Relaxed structures from a DFT study of an O vacancy near the interface of monoclinic ZrO2(001) on amorphous SiO2

They can include metastable forms and reference structures, such as a clean host or a free molecule. Learned potentials proposed many of the starting structures, and made any amorphous part.

A periodic cell (O177Si39Zr50, charge +1, net moment 1 μB), relaxed in HSE06:
266
Lattice="11.5549 0 0 0.1303 11.6515 0 0 0 26.6745" pbc="T T T"
O 10.602 1.847 0.147
O 0.547 4.122 0.091
O 2.898 8.71 0.126
O 8.022 8.907 0.13
O 3.486 11.421 0.109
O 1.191 6.811 0.241
O 6.224 4.182 0.353
O 2.807 2.3 0.546
O 0.601 9.384 0.528
O 9.734 5.35 0.569
O 7.514 0.274 0.662
Zr 5.758 11.486 0.664
O 5.476 7.083 0.823
Zr 3.554 6.828 1.001
Zr 10.091 9.08 0.999
Zr 0.807 2.253 1.265
Zr 7.828 4.52 1.275
Zr 9.198 0.795 1.433
Zr 4.773 3.217 1.418
Zr 0.141 5.64 1.613
Zr 2.434 10.186 1.577
Zr 6.873 8.056 1.693
O 1.211 0.321 1.822
O 3.67 4.932 1.81
O 8.378 2.71 1.853
O 5.912 9.814 1.915
O 10.74 7.422 2.058
O 5.506 1.481 2.401
O 10.198 10.793 2.44
O 7.799 6.22 2.496
O 0.913 3.82 2.582
O 3.308 8.45 2.612
O 10.923 1.761 2.784
O 8.699 8.734 2.756
O 3.892 11.051 2.824
O 6.361 4.05 2.87
O 1.73 6.322 2.851
O 8.197 0.567 3.327
O 3.551 2.872 3.265
O 10.416 5.168 3.269
O 1.253 9.82 3.301
O 5.935 7.649 3.534
Zr 0.219 0.004 3.692
Zr 7.198 2.314 3.722
Zr 2.654 4.654 3.738
Zr 9.58 7.031 3.745
Zr 4.881 9.429 3.778
Zr 3.999 1.067 4.046
Zr 8.739 10.396 4.12
Zr 10.951 3.391 4.18
Zr 6.369 5.744 4.197
Zr 1.788 8.01 4.157
O 1.951 0.79 4.457
O 8.937 3.059 4.546
O 4.366 5.423 4.534
O 6.72 10.111 4.502
O 11.327 7.606 4.622
O 5.888 1.328 5.07
O 1.301 3.67 5.148
O 10.617 10.648 5.083
O 8.268 5.981 5.156
O 3.66 8.321 5.202
O 11.249 1.474 5.386
O 6.669 3.792 5.424
O 9.044 8.439 5.428
O 4.428 10.799 5.391
O 2.095 6.115 5.47
O 3.61 2.079 5.938
O 10.578 4.429 5.998
O 1.37 9.057 5.955
O 8.346 11.393 5.976
O 6.006 6.642 6.105
Zr 1.602 1.75 6.323
Zr 6.338 11.038 6.333
Zr 8.556 4.074 6.366
Zr 3.963 6.402 6.424
Zr 10.947 8.685 6.386
Zr 9.978 0.42 6.735
Zr 5.348 2.76 6.731
Zr 0.77 5.108 6.822
Zr 7.763 7.4 6.818
Zr 3.131 9.739 6.772
O 6.769 9.176 7.143
O 2.161 11.542 7.086
O 9.047 2.251 7.184
O 4.42 4.571 7.209
O 11.41 6.913 7.305
O 6.235 1.06 7.697
O 10.947 10.369 7.685
O 1.641 3.406 7.769
O 8.629 5.691 7.818
O 4.019 8.034 7.815
O 0.109 1.302 8.002
O 7.076 3.625 8.01
O 4.836 10.593 7.98
O 2.486 5.955 8.102
O 9.437 8.244 8.106
O 2.01 9.383 8.545
O 8.903 0.097 8.582
O 4.296 2.447 8.578
O 11.195 4.753 8.682
O 6.712 7.081 8.754
Zr 7.967 1.873 8.943
Zr 1.095 11.221 8.922
Zr 3.343 4.225 9.015
Zr 5.721 8.869 8.984
Zr 10.314 6.579 9.128
Zr 4.728 0.598 9.316
Zr 0.137 2.928 9.42
Zr 7.124 5.198 9.378
Zr 9.459 9.928 9.387
Zr 2.505 7.643 9.462
O 2.718 0.252 9.711
O 7.457 9.643 9.735
O 9.685 2.482 9.939
O 5.149 4.965 9.949
O 0.543 7.171 9.958
O 11.339 10.232 10.247
O 6.618 0.837 10.299
O 1.989 3.204 10.363
O 4.434 7.769 10.457
O 0.455 1.002 10.611
O 7.372 3.317 10.563
O 8.841 5.537 10.562
O 5.187 10.276 10.567
O 2.842 5.599 10.701
O 9.828 7.977 10.823
O 4.336 1.638 11.1
O 2.137 8.912 11.15
O 9.029 10.985 11.218
O 11.283 3.947 11.302
Zr 2.325 1.199 11.582
Zr 7.114 10.491 11.649
Zr 9.238 3.66 11.652
Zr 4.582 5.964 11.696
Zr 6.152 2.201 11.826
Zr 0.164 8.345 11.757
Zr 10.824 11.625 11.896
Zr 3.887 9.529 11.961
Zr 1.517 4.593 12.099
O 7.458 8.662 12.267
O 3.06 11.216 12.369
O 5.017 3.887 12.547
Zr 8.633 7.102 12.466
O 1.459 6.917 12.615
O 11.077 9.908 12.744
O 7.24 0.678 12.919
O 9.676 1.659 12.866
O 2.559 2.897 12.905
O 7.659 3.088 13.077
O 3.985 7.737 13.06
O 5.512 10.587 13.14
O 0.692 0.608 13.206
O 9.414 5.006 13.157
O 3.253 5.428 13.342
O 10.6 7.117 13.283
O 4.797 1.594 13.633
Si 4.021 3.102 13.596
Si 8.274 1.711 13.697
O 0.449 4.799 13.713
Si 2.687 6.925 13.66
Si 10.662 5.609 14.03
Si 5.06 0.049 14.278
O 1.583 9.869 14.311
O 8.208 7.064 14.432
Si 0.828 11.341 14.53
O 3.936 3.537 15.101
O 2.263 7.455 15.124
O 3.934 11.146 15.084
O 10.875 11.09 15.112
O 8.194 1.696 15.317
O 6.145 0.253 15.437
O 10.488 5.391 15.617
Si 1.617 8.868 15.605
O 9.068 9.202 15.681
O 1.517 0.357 15.772
Si 8.35 7.745 15.88
O 11.641 8.756 16.082
Si 10.456 9.88 16.121
Si 6.894 1.388 16.297
Si 2.936 11.193 16.339
O 5.995 2.734 16.514
O 6.891 7.904 16.528
Si 4.601 3.583 16.562
O 2.519 9.656 16.702
O 4.749 5.155 16.88
O 9.176 6.954 17.052
Si 10.377 5.882 17.158
O 3.501 2.942 17.542
O 3.439 0.3 17.597
O 0.215 6.569 17.605
O 10.347 10.475 17.596
O 7.222 0.751 17.74
O 4.663 7.727 17.714
Si 6.162 8.354 17.884
Si 4.243 6.185 18.032
O 6.384 9.945 17.98
O 10.127 4.731 18.305
O 2.665 6.085 18.279
Si 3.083 1.66 18.415
O 1.513 1.644 18.754
Si 7.083 11.165 18.785
Si 1.213 6.445 18.866
Si 10.14 10.73 19.167
O 5.042 5.698 19.344
O 6.714 7.732 19.287
O 8.536 10.811 19.431
O 10.789 0.434 19.555
O 4.005 1.714 19.719
O 1.276 7.828 19.677
Si 10.817 4.426 19.777
O 0.634 5.288 19.834
Si 0.4 1.482 19.926
O 6.007 11.497 19.94
O 11.197 2.891 20.05
O 10.827 9.531 20.016
Si 6.201 6.467 20.152
O 7.441 5.484 20.409
O 1.827 10.221 20.52
Si 0.715 9.031 20.569
Si 4.845 0.794 20.737
O 9.85 4.84 21.008
O 1.199 1.001 21.273
O 5.829 1.755 21.57
Si 8.383 5.012 21.631
O 5.521 6.859 21.579
Si 2.223 11.332 21.646
O 3.828 11.645 21.597
O 5.271 4.246 22.093
O 0.555 8.586 22.124
O 7.781 3.598 22.214
Si 6.272 3.022 22.442
Si 5.093 5.748 22.676
O 8.365 6.186 22.774
O 1.757 10.694 23.087
O 3.601 5.867 23.226
Si 0.781 9.427 23.486
O 6.074 2.486 23.968
O 6.068 5.903 23.958
Si 7.482 6.642 24.069
O 10.914 9.92 24.055
O 7.239 8.216 24.324
O 10.229 0.706 24.44
O 11.348 3.002 24.517
O 1.732 4.708 24.458
O 8.401 10.474 24.57
O 3.552 1.45 24.678
Si 3.247 5.193 24.66
O 1.363 8.489 24.671
O 10.814 5.527 24.857
Si 9.921 10.858 24.89
Si 4.832 2.445 24.978
O 4.173 3.909 25.038
Si 0.349 4.384 25.154
Si 11.2 1.625 25.301
O 8.239 6.067 25.389
Si 7.391 9.47 25.354
O 1.146 1.084 25.763
O 3.47 6.225 25.832
O 6.059 10.268 25.777
Si 9.78 6.246 25.863
Si 2.783 1.101 26.064
O 10.226 7.757 26.108
Si 1.4 8.291 26.27
O 5.261 1.845 26.443
O 10.055 10.846 26.513

A periodic cell (O177Si39Zr50), relaxed in HSE06:
266
Lattice="11.5549 0 0 0.1303 11.6515 0 0 0 26.6745" pbc="T T T"
O 0.551 4.129 0.095
O 2.898 8.718 0.13
O 8.023 8.908 0.126
O 3.495 11.429 0.11
O 10.611 1.851 0.151
O 1.19 6.817 0.237
O 6.239 4.191 0.356
O 2.809 2.308 0.545
O 0.601 9.391 0.533
O 9.735 5.358 0.56
O 7.52 0.281 0.66
Zr 5.764 11.496 0.682
O 5.469 7.093 0.827
Zr 3.548 6.833 1.018
Zr 10.091 9.085 1.006
Zr 0.812 2.259 1.277
Zr 7.84 4.523 1.286
Zr 9.202 0.8 1.443
Zr 4.787 3.224 1.43
Zr 0.144 5.645 1.622
Zr 2.441 10.193 1.587
Zr 6.872 8.058 1.698
O 1.219 0.33 1.822
O 3.677 4.933 1.806
O 8.392 2.714 1.856
O 5.919 9.82 1.913
O 10.74 7.425 2.051
O 5.51 1.479 2.397
O 10.203 10.795 2.438
O 7.801 6.225 2.496
O 0.917 3.825 2.586
O 3.314 8.455 2.613
O 10.928 1.764 2.788
O 1.743 6.329 2.837
O 8.703 8.738 2.751
O 3.902 11.057 2.823
O 6.368 4.048 2.873
O 8.204 0.573 3.325
O 3.564 2.88 3.268
O 10.419 5.173 3.265
O 1.262 9.829 3.301
O 5.943 7.659 3.534
Zr 0.228 0.013 3.704
Zr 7.213 2.322 3.741
Zr 2.658 4.66 3.746
Zr 9.582 7.04 3.753
Zr 4.889 9.439 3.788
Zr 4.008 1.074 4.06
Zr 8.746 10.4 4.128
Zr 10.951 3.397 4.198
Zr 6.375 5.749 4.207
Zr 1.796 8.015 4.165
O 1.96 0.796 4.455
O 4.372 5.432 4.522
O 6.726 10.121 4.497
O 8.94 3.065 4.555
O 11.333 7.614 4.611
O 5.9 1.343 5.071
O 1.31 3.679 5.146
O 10.625 10.659 5.08
O 8.276 5.992 5.155
O 3.669 8.332 5.2
O 11.261 1.483 5.388
O 6.677 3.809 5.431
O 9.053 8.451 5.416
O 4.438 10.809 5.392
O 2.103 6.125 5.455
O 3.622 2.076 5.942
O 10.582 4.435 5.999
O 1.378 9.06 5.952
O 8.353 11.403 5.97
O 6.008 6.648 6.097
Zr 1.614 1.754 6.337
Zr 6.345 11.043 6.344
Zr 8.552 4.09 6.401
Zr 3.967 6.406 6.427
Zr 10.952 8.688 6.391
Zr 9.984 0.427 6.748
Zr 5.364 2.774 6.753
Zr 0.778 5.111 6.829
Zr 7.768 7.405 6.826
Zr 3.139 9.739 6.784
O 6.775 9.188 7.135
O 2.17 11.543 7.085
O 9.064 2.264 7.187
O 4.412 4.574 7.192
O 11.422 6.919 7.288
O 6.241 1.058 7.697
O 10.958 10.372 7.681
O 1.649 3.4 7.761
O 8.647 5.709 7.814
O 4.026 8.032 7.811
O 0.119 1.298 8.004
O 7.08 3.629 8.026
O 4.839 10.595 7.98
O 2.484 5.961 8.086
O 9.443 8.257 8.084
O 2.017 9.382 8.545
O 8.905 0.1 8.572
O 4.305 2.453 8.581
O 11.225 4.755 8.671
O 6.724 7.101 8.73
Zr 1.103 11.217 8.929
Zr 7.977 1.896 8.95
Zr 3.35 4.241 9.025
Zr 5.724 8.874 8.992
Zr 10.309 6.578 9.126
Zr 4.737 0.606 9.32
Zr 0.147 2.933 9.425
Zr 9.459 9.926 9.389
Zr 7.131 5.257 9.475
Zr 2.505 7.63 9.482
O 2.727 0.253 9.71
O 7.456 9.653 9.735
O 9.707 2.469 9.938
O 5.138 4.954 9.921
O 0.538 7.167 9.965
O 11.338 10.236 10.241
O 6.627 0.85 10.297
O 2.011 3.204 10.358
O 4.434 7.794 10.443
O 8.977 5.499 10.508
O 0.47 0.998 10.613
O 7.399 3.311 10.569
O 5.188 10.294 10.565
O 2.856 5.618 10.677
O 9.795 7.995 10.785
O 4.346 1.634 11.106
O 2.126 8.912 11.152
O 9.034 11.003 11.209
O 11.314 3.933 11.302
Zr 2.336 1.208 11.582
Zr 7.112 10.522 11.646
Zr 9.256 3.677 11.65
Zr 4.686 5.983 11.68
Zr 6.168 2.221 11.827
Zr 0.127 8.321 11.761
Zr 3.878 9.534 11.947
Zr 10.83 11.625 11.891
Zr 1.551 4.616 12.081
O 7.47 8.724 12.304
Zr 8.516 7.086 12.423
O 3.052 11.223 12.373
O 5.029 3.881 12.543
O 1.473 6.923 12.612
O 11.088 9.909 12.744
O 7.239 0.677 12.926
O 9.684 1.641 12.878
O 2.565 2.905 12.904
O 7.662 3.08 13.087
O 4.006 7.763 13.054
O 5.501 10.599 13.137
O 0.688 0.616 13.218
O 9.425 4.954 13.181
O 10.582 7.084 13.222
O 3.29 5.436 13.333
O 4.796 1.603 13.643
Si 4.026 3.115 13.59
Si 2.718 6.929 13.638
Si 8.282 1.706 13.696
O 0.477 4.806 13.7
Si 10.677 5.605 13.995
Si 5.052 0.057 14.273
O 1.591 9.877 14.313
O 8.18 7.043 14.416
Si 0.824 11.341 14.53
O 3.942 3.547 15.099
O 2.291 7.458 15.11
O 10.875 11.076 15.12
O 3.929 11.157 15.089
O 8.196 1.687 15.321
O 6.136 0.251 15.441
O 10.521 5.41 15.597
Si 1.63 8.86 15.59
O 9.074 9.174 15.675
O 1.506 0.353 15.784
Si 8.338 7.723 15.856
O 0.097 8.735 16.065
Si 10.462 9.852 16.11
Si 6.894 1.384 16.29
Si 2.928 11.189 16.337
O 5.998 2.732 16.522
O 6.886 7.907 16.521
Si 4.605 3.582 16.556
O 2.519 9.65 16.702
O 4.754 5.151 16.892
O 9.152 6.923 17.037
Si 10.376 5.877 17.134
O 3.501 2.939 17.534
O 3.428 0.291 17.604
O 0.193 6.584 17.618
O 10.351 10.434 17.595
O 7.222 0.749 17.739
O 4.658 7.727 17.712
Si 6.159 8.353 17.875
Si 4.233 6.186 18.028
O 6.376 9.944 17.984
O 10.133 4.716 18.28
O 2.653 6.087 18.268
Si 3.081 1.659 18.406
O 1.511 1.654 18.75
Si 7.084 11.164 18.78
Si 1.203 6.443 18.863
Si 10.141 10.716 19.157
O 6.707 7.73 19.281
O 5.017 5.708 19.354
O 8.537 10.805 19.424
O 10.791 0.424 19.534
O 4.003 1.717 19.713
O 1.274 7.818 19.69
Si 10.811 4.419 19.757
O 0.631 5.276 19.825
Si 0.395 1.478 19.913
O 6.013 11.503 19.941
O 11.183 2.883 20.044
O 10.827 9.529 20.027
Si 6.189 6.471 20.149
O 7.425 5.48 20.398
O 1.829 10.215 20.519
Si 0.716 9.026 20.575
Si 4.844 0.8 20.731
O 9.838 4.842 20.983
O 1.192 0.996 21.262
O 5.822 1.766 21.566
Si 8.376 5.018 21.616
O 5.52 6.868 21.58
Si 2.222 11.332 21.64
O 3.826 11.649 21.589
O 5.268 4.255 22.095
O 0.56 8.586 22.131
O 7.777 3.604 22.207
Si 6.268 3.03 22.442
Si 5.094 5.758 22.68
O 8.362 6.198 22.753
O 1.759 10.699 23.083
O 3.604 5.881 23.232
Si 0.783 9.434 23.49
O 6.076 2.491 23.966
O 6.077 5.913 23.954
O 10.914 9.932 24.047
Si 7.49 6.657 24.058
O 7.241 8.23 24.316
O 10.233 0.715 24.443
O 11.354 3.007 24.522
O 1.74 4.709 24.459
O 8.404 10.482 24.569
O 3.556 1.461 24.681
Si 3.251 5.204 24.669
O 1.365 8.502 24.677
O 10.825 5.534 24.854
Si 9.923 10.866 24.893
Si 4.837 2.455 24.983
O 4.184 3.922 25.03
Si 0.357 4.389 25.161
Si 11.208 1.629 25.307
O 8.254 6.078 25.367
Si 7.392 9.48 25.357
O 1.154 1.082 25.756
O 3.47 6.235 25.838
O 6.062 10.28 25.778
Si 9.789 6.257 25.86
Si 2.788 1.108 26.069
O 10.233 7.769 26.1
Si 1.401 8.3 26.278
O 5.268 1.859 26.445
O 10.059 10.85 26.512

A periodic cell (O177Si39Zr50, charge -1, net moment 1 μB), relaxed in HSE06:
266
Lattice="11.5549 0 0 0.1303 11.6515 0 0 0 26.6745" pbc="T T T"
O 10.614 1.848 0.15
O 0.547 4.129 0.094
O 2.891 8.718 0.127
O 8.018 8.904 0.121
O 3.497 11.431 0.104
O 1.181 6.816 0.228
O 6.248 4.195 0.352
O 2.805 2.311 0.539
O 9.732 5.36 0.549
O 0.595 9.393 0.533
O 7.519 0.281 0.656
Zr 5.761 11.499 0.699
O 5.456 7.097 0.83
Zr 3.535 6.834 1.03
Zr 10.085 9.086 1.011
Zr 0.812 2.259 1.282
Zr 7.844 4.521 1.29
Zr 9.2 0.8 1.448
Zr 4.796 3.227 1.437
Zr 0.141 5.645 1.625
Zr 2.443 10.195 1.589
Zr 6.868 8.054 1.702
O 1.223 0.334 1.815
O 3.68 4.929 1.795
O 8.399 2.714 1.851
O 5.924 9.821 1.909
O 10.735 7.423 2.039
O 5.513 1.473 2.391
O 10.202 10.792 2.431
O 7.8 6.224 2.49
O 0.919 3.826 2.586
O 3.317 8.458 2.606
O 8.701 8.738 2.744
O 10.929 1.763 2.786
O 1.754 6.333 2.813
O 3.908 11.059 2.814
O 6.37 4.042 2.87
O 8.206 0.575 3.321
O 3.573 2.883 3.267
O 10.421 5.175 3.259
O 1.265 9.835 3.294
O 5.947 7.663 3.533
Zr 0.234 0.019 3.71
Zr 2.66 4.663 3.747
Zr 7.217 2.324 3.752
Zr 9.582 7.045 3.757
Zr 4.894 9.445 3.793
Zr 4.011 1.076 4.069
Zr 8.748 10.401 4.134
Zr 10.955 3.398 4.207
Zr 6.38 5.748 4.214
Zr 1.8 8.018 4.166
O 1.965 0.799 4.449
O 4.376 5.435 4.507
O 6.729 10.126 4.491
O 8.944 3.065 4.55
O 11.335 7.623 4.594
O 5.905 1.351 5.068
O 1.319 3.683 5.143
O 8.283 5.999 5.146
O 10.631 10.668 5.074
O 3.672 8.34 5.188
O 11.269 1.49 5.386
O 6.684 3.817 5.429
O 2.105 6.131 5.426
O 9.057 8.46 5.405
O 4.445 10.818 5.386
O 3.627 2.074 5.943
O 1.38 9.063 5.938
O 10.586 4.435 5.992
O 8.358 11.409 5.962
O 6.011 6.65 6.089
Zr 1.618 1.759 6.35
Zr 8.555 4.094 6.409
Zr 3.965 6.41 6.423
Zr 10.955 8.691 6.392
Zr 6.349 11.047 6.352
Zr 9.991 0.432 6.756
Zr 5.365 2.784 6.77
Zr 0.789 5.113 6.833
Zr 7.766 7.414 6.833
Zr 3.14 9.741 6.791
O 6.781 9.198 7.127
O 2.177 11.551 7.077
O 9.076 2.27 7.183
O 4.415 4.579 7.179
O 11.422 6.92 7.264
O 6.247 1.058 7.695
O 10.964 10.374 7.673
O 1.654 3.397 7.759
O 8.65 5.715 7.799
O 4.032 8.032 7.788
O 0.126 1.296 8.004
O 7.09 3.626 8.024
O 2.482 5.968 8.042
O 4.841 10.6 7.978
O 9.447 8.264 8.069
O 2.021 9.395 8.528
O 8.905 0.1 8.559
O 4.318 2.465 8.589
O 11.242 4.761 8.661
O 6.732 7.113 8.726
Zr 1.117 11.215 8.933
Zr 7.99 1.902 8.959
Zr 3.361 4.273 9.047
Zr 5.714 8.886 9.01
Zr 10.315 6.587 9.122
Zr 4.752 0.614 9.331
Zr 0.166 2.942 9.438
Zr 9.459 9.926 9.394
Zr 7.141 5.27 9.485
Zr 2.52 7.616 9.493
O 2.742 0.261 9.706
O 7.462 9.646 9.741
O 9.723 2.463 9.94
O 5.142 4.966 9.888
O 0.513 7.21 9.942
O 11.336 10.247 10.235
O 6.646 0.864 10.295
O 2.038 3.212 10.362
O 4.402 7.892 10.401
O 9.022 5.485 10.476
O 0.489 1.003 10.615
O 7.413 3.31 10.569
O 2.774 5.708 10.605
O 5.215 10.336 10.569
O 9.779 8.009 10.772
O 4.368 1.638 11.12
O 2.105 8.935 11.141
O 9.04 11.033 11.191
O 11.336 3.934 11.294
Zr 2.355 1.199 11.59
Zr 9.277 3.703 11.641
Zr 7.116 10.541 11.647
Zr 4.734 5.898 11.72
Zr 0.124 8.332 11.75
Zr 6.189 2.234 11.842
Zr 3.88 9.504 11.926
Zr 10.836 11.636 11.885
Zr 1.612 4.64 12.064
O 7.535 8.781 12.346
Zr 8.501 7.104 12.422
O 3.064 11.214 12.373
O 5.074 3.825 12.648
O 1.464 6.95 12.607
O 11.084 9.923 12.743
O 7.244 0.683 12.935
O 9.706 1.619 12.905
O 2.576 2.889 12.907
O 7.698 3.079 13.09
O 3.976 7.824 13.108
O 5.513 10.572 13.143
O 0.697 0.614 13.222
O 9.444 4.955 13.183
O 10.579 7.094 13.215
O 3.268 5.448 13.353
Si 4.024 3.052 13.622
Si 2.708 6.948 13.635
O 4.768 1.542 13.681
Si 8.299 1.702 13.701
O 0.499 4.816 13.677
Si 10.704 5.613 13.974
Si 5.047 0.004 14.288
O 1.576 9.868 14.327
O 8.169 7.035 14.422
Si 0.823 11.336 14.527
O 3.896 3.501 15.127
O 2.251 7.439 15.123
O 3.948 11.072 15.124
O 10.875 11.082 15.135
O 8.189 1.68 15.33
O 6.138 0.218 15.454
O 10.549 5.425 15.585
Si 1.603 8.843 15.595
O 9.053 9.182 15.686
O 1.522 0.348 15.775
Si 8.331 7.72 15.851
O 11.621 8.725 16.067
Si 10.447 9.854 16.108
Si 6.886 1.364 16.288
Si 2.919 11.156 16.344
O 5.982 2.708 16.527
O 6.882 7.9 16.529
Si 4.588 3.558 16.564
O 2.473 9.632 16.728
O 4.745 5.13 16.892
O 9.148 6.917 17.033
Si 10.38 5.881 17.117
O 3.417 0.27 17.61
O 3.497 2.929 17.567
O 0.183 6.595 17.632
O 10.339 10.435 17.598
O 7.215 0.74 17.747
O 4.649 7.714 17.711
Si 6.148 8.345 17.874
Si 4.223 6.172 18.02
O 6.359 9.936 17.995
O 10.139 4.71 18.264
O 2.645 6.076 18.269
Si 3.069 1.635 18.411
O 1.497 1.634 18.75
Si 7.074 11.155 18.784
Si 1.198 6.439 18.867
Si 10.131 10.706 19.159
O 6.693 7.724 19.284
O 5.003 5.699 19.352
O 8.527 10.791 19.433
O 10.776 0.414 19.552
O 3.981 1.691 19.726
Si 10.803 4.413 19.743
O 1.28 7.807 19.705
O 0.625 5.268 19.826
Si 0.383 1.469 19.916
O 11.173 2.876 20.038
O 10.822 9.517 20.024
O 6.009 11.494 19.954
Si 6.173 6.463 20.145
O 7.409 5.47 20.391
O 1.821 10.212 20.523
Si 0.711 9.02 20.577
Si 4.836 0.788 20.741
O 9.825 4.836 20.966
O 1.187 0.994 21.265
O 5.81 1.763 21.569
Si 8.366 5.015 21.607
O 5.509 6.863 21.577
Si 2.215 11.328 21.645
O 3.821 11.636 21.604
O 5.261 4.253 22.099
O 0.552 8.585 22.134
O 7.769 3.602 22.203
Si 6.26 3.028 22.444
Si 5.087 5.757 22.683
O 8.354 6.202 22.736
O 1.748 10.698 23.085
O 3.599 5.884 23.236
Si 0.771 9.434 23.494
O 6.078 5.916 23.949
O 6.076 2.491 23.967
Si 7.49 6.664 24.049
O 10.9 9.934 24.039
O 7.237 8.236 24.308
O 10.23 0.716 24.441
O 11.352 3.006 24.522
O 1.74 4.702 24.46
O 8.395 10.486 24.566
O 3.558 1.466 24.679
Si 3.248 5.207 24.676
O 1.356 8.504 24.677
O 10.828 5.536 24.848
Si 9.915 10.868 24.893
Si 4.837 2.458 24.988
O 4.19 3.928 25.023
Si 0.355 4.388 25.162
Si 11.209 1.627 25.308
O 8.261 6.083 25.349
Si 7.383 9.484 25.359
O 1.155 1.074 25.742
O 3.464 6.238 25.841
O 6.056 10.284 25.779
Si 9.792 6.263 25.853
Si 2.787 1.109 26.067
O 10.232 7.775 26.088
Si 1.393 8.301 26.28
O 5.269 1.865 26.447
O 10.056 10.849 26.507
